Relaxed point defects in GaInAs2 (I-42d)

Each is one defect in a periodic cell, named by the atoms that it adds and removes. Nearby atoms may have rearranged, and its site needn't be the most stable one. Unless it was free, the lattice is the bulk crystal's, which may come from another functional.

One In vacancy (As32Ga16In15, net moment 1.2 μB), relaxed in r2SCAN:
63
Lattice="-11.7992 0 0 0 -11.7992 0 17.6988 17.6988 11.7036" pbc="T T T"
In -8.855 -8.859 0.009
Ga 0 -5.9 0
In -2.944 -2.94 0.009
Ga -5.9 0 0
Ga 0 0 0.022
As -7.219 -7.375 1.46
As -1.321 -7.399 1.475
As -4.58 -4.425 1.46
As 1.321 -4.401 1.475
As -7.256 -1.459 1.481
As -1.321 -1.473 1.491
As -4.543 1.459 1.481
As 1.321 1.473 1.491
In -2.943 -5.898 2.924
In 2.943 -5.901 2.924
Ga -5.902 -2.937 2.924
Ga -5.897 2.937 2.924
Ga 0.045 -2.89 3.003
In -2.87 0.047 3.018
In 2.87 -0.047 3.018
Ga -0.045 2.89 3.003
As -1.477 -4.27 4.39
As 4.413 -4.264 4.385
As -4.414 -1.623 4.385
As 4.414 1.623 4.385
As -4.413 4.264 4.385
As 1.477 4.27 4.39
As 1.324 -1.495 4.586
As -1.324 1.495 4.586
Ga 2.902 -2.908 5.826
In 5.9 0 5.849
Ga -2.902 2.908 5.826
Ga -2.908 -2.902 5.878
Ga 2.908 2.902 5.878
In 0 5.9 5.855
In 5.9 5.9 5.852
As 1.495 1.324 7.118
As 10.305 10.475 7.118
As 7.529 1.477 7.314
As 4.264 4.413 7.318
As 10.177 4.414 7.319
As 1.623 7.385 7.319
As 7.535 7.386 7.318
As 4.27 10.322 7.314
In 11.847 2.87 8.686
In 11.752 8.929 8.686
Ga 2.89 11.844 8.701
Ga 8.909 11.755 8.701
In 5.901 2.943 8.78
Ga 2.937 5.897 8.78
Ga 8.862 5.902 8.78
In 5.898 8.856 8.78
As 13.258 4.543 10.223
As 7.375 4.58 10.243
As 4.425 7.219 10.243
As 10.341 7.256 10.223
As 7.399 10.479 10.229
As 13.272 10.478 10.212
As 4.401 13.12 10.229
As 10.326 13.12 10.212
In 14.739 8.855 11.694
Ga 11.799 11.799 11.682
In 8.859 14.743 11.694
